Relaxed structures: Fm-3m Ca(110) on R3c BiAlO3(11-20)

2 cells of Ca(110) on 1 of BiAlO3(11-20), with [001] along [1-10-1]; the film is strained by −2.7% and −3.7% in the plane and +1.6% along its normal. The learned potential PET-MAD placed the film on the substrate, for up to three pairs of terminations. DFT then relaxed up to 6 Å on each side of the interface, with the rest of the substrate held and the rest of the film rigid, and the same atoms of each slab alone.

The interface (Al14Bi14Ca12O42), relaxed in r2SCAN+rVV10:
82
Lattice="5.3878 0 0 0.0728 7.5934 0 0 0 43.2" pbc="T T F"
O 2.088 2.393 6.936
O 1.519 5.845 7.117
Bi 0.89 3.89 7.726
O 3.318 0.109 7.791
Bi 0.171 0.002 8.174
Al 3.016 1.836 8.322
Al 2.897 6.042 8.372
O 2.832 4.226 8.637
O 4.528 1.928 9.316
O 4.516 6.167 9.439
O 1.698 6.447 9.645
O 1.822 1.906 9.69
O 0.555 4.067 10.633
Al 0.255 2.152 10.806
Bi 2.764 3.925 10.938
Al 0.34 5.932 10.89
Bi 2.682 0.223 11.075
O 0.401 0.295 11.241
O 1.914 5.855 12.129
O 4.4 2.397 12.182
O 1.726 2.326 12.281
O 4.619 5.865 12.408
O 3.153 0.262 13.383
Bi 0.063 0.044 13.597
Al 3.023 2.116 13.597
Bi 0.099 3.841 13.597
Al 3.06 5.913 13.597
O 3.189 4.058 13.81
O 4.582 2.068 14.785
O 1.712 6.168 14.87
O 4.406 6.168 14.999
O 1.888 2.068 15.084
O 0.495 4.058 16.058
Bi 2.757 0.044 16.272
Al 0.329 2.116 16.272
Bi 2.793 3.841 16.272
Al 0.366 5.913 16.272
O 0.459 0.262 16.486
O 4.37 2.372 17.545
O 1.925 5.865 17.461
O 1.676 2.372 17.675
O 4.619 5.865 17.759
O 3.153 0.262 18.734
Bi 0.063 0.044 18.948
Al 3.023 2.116 18.948
Bi 0.099 3.841 18.948
Al 3.06 5.913 18.948
O 3.189 4.058 19.162
O 4.57 2.068 20.162
O 1.764 6.147 20.261
O 4.434 6.171 20.292
O 1.896 2.023 20.423
O 0.495 4.045 21.398
Bi 2.656 0.148 21.539
Bi 2.754 3.922 21.603
Al 0.297 5.975 21.642
O 0.466 0.251 21.737
Al 0.281 2.081 21.701
O 4.42 5.699 22.947
O 1.776 5.784 22.882
O 1.705 2.346 22.991
O 4.405 2.377 23.042
Al 2.967 2.1 24.223
Bi 0.099 4.109 24.151
Al 3.01 5.969 24.17
O 3.244 0.237 24.334
O 3.26 4.099 24.481
Bi 0.276 7.354 25.093
O 2.16 6.014 25.934
O 2.405 2.187 26.001
Ca 3.212 4.153 26.645
Ca 3.131 0.219 26.675
Ca 0.78 2.128 27.598
Ca 0.743 5.925 27.949
Ca 3.515 3.988 30.328
Ca 3.44 0.2 30.381
Ca 0.788 2.103 32.316
Ca 0.824 5.9 32.316
Ca 3.462 0.2 34.27
Ca 3.499 3.997 34.27
Ca 0.788 2.097 36.232
Ca 0.825 5.894 36.232

The strained slab of Fm-3m Ca(110) alone (Ca12), relaxed in r2SCAN+rVV10:
12
Lattice="5.3878 0 0 0.0728 7.5934 0 0 0 23.04" pbc="T T F"
Ca 2.71 0.135 6.532
Ca 2.745 3.932 6.53
Ca 0.033 2.035 8.539
Ca 0.07 5.831 8.539
Ca 2.709 0.138 10.49
Ca 2.745 3.935 10.488
Ca 0.033 2.037 12.51
Ca 0.07 5.834 12.51
Ca 2.708 0.134 14.464
Ca 2.744 3.931 14.464
Ca 0.033 2.031 16.426
Ca 0.07 5.828 16.426

The interface (Al14Bi14Ca12O42), relaxed in r2SCAN+rVV10:
82
Lattice="5.3878 0 0 0.0728 7.5934 0 0 0 43.2" pbc="T T F"
O 4.513 5.861 6.91
O 1.227 2.212 7.065
Bi 5.332 0.047 7.811
O 3.182 0.384 7.782
Bi 0.197 3.829 8.03
Al 2.711 2.104 8.104
O 3.005 3.985 8.125
Al 3.206 5.832 8.15
O 4.566 2.132 9.144
O 1.723 6.189 9.19
O 4.385 6.183 9.508
O 1.884 2.035 9.691
O 0.515 4.073 10.457
Bi 2.764 0.033 10.704
Al 0.294 2.102 10.695
Al 0.363 5.932 10.706
Bi 2.787 3.825 10.775
O 0.445 0.254 10.954
O 1.926 5.852 11.884
O 4.35 2.374 11.973
O 1.647 2.416 12.171
O 4.619 5.865 12.21
O 3.153 0.262 13.185
Bi 0.063 0.044 13.399
Al 3.023 2.116 13.399
Bi 0.099 3.841 13.399
Al 3.06 5.913 13.399
O 3.189 4.058 13.613
O 4.582 2.068 14.587
O 1.712 6.168 14.672
O 4.406 6.168 14.801
O 1.888 2.068 14.886
O 0.495 4.058 15.861
Bi 2.757 0.044 16.074
Al 0.329 2.116 16.074
Bi 2.793 3.841 16.074
Al 0.366 5.913 16.074
O 0.459 0.262 16.288
O 4.37 2.372 17.348
O 1.925 5.865 17.263
O 1.676 2.372 17.477
O 4.619 5.865 17.561
O 3.153 0.262 18.536
Bi 0.063 0.044 18.75
Al 3.023 2.116 18.75
Bi 0.099 3.841 18.75
Al 3.06 5.913 18.75
O 3.189 4.058 18.964
O 4.579 2.069 19.964
O 1.765 6.141 20.061
O 4.45 6.162 20.086
O 1.901 2.034 20.232
O 0.516 4.029 21.244
Bi 2.662 0.161 21.385
Bi 2.762 3.929 21.416
Al 0.313 5.99 21.423
O 0.484 0.256 21.548
Al 0.341 2.077 21.475
O 4.421 5.697 22.73
O 1.745 5.764 22.659
O 1.831 2.337 22.817
O 4.528 2.376 22.835
Bi 0.068 4.144 23.87
Al 2.962 5.972 23.943
Al 3.194 2.038 24.006
O 3.097 0.212 24.06
O 3.26 4.112 24.279
Bi 0.105 7.184 25.284
O 2.03 5.964 25.563
O 3.626 2.111 25.834
Ca 2.739 4.104 26.441
Ca 2.658 0.224 26.491
Ca 5.08 2.025 27.612
Ca 5.405 5.91 28.44
Ca 2.6 3.896 30.346
Ca 2.571 0.166 30.444
Ca 5.268 2.03 32.418
Ca 5.304 5.827 32.418
Ca 2.554 0.128 34.372
Ca 2.591 3.925 34.372
Ca 5.268 2.025 36.334
Ca 5.304 5.822 36.334
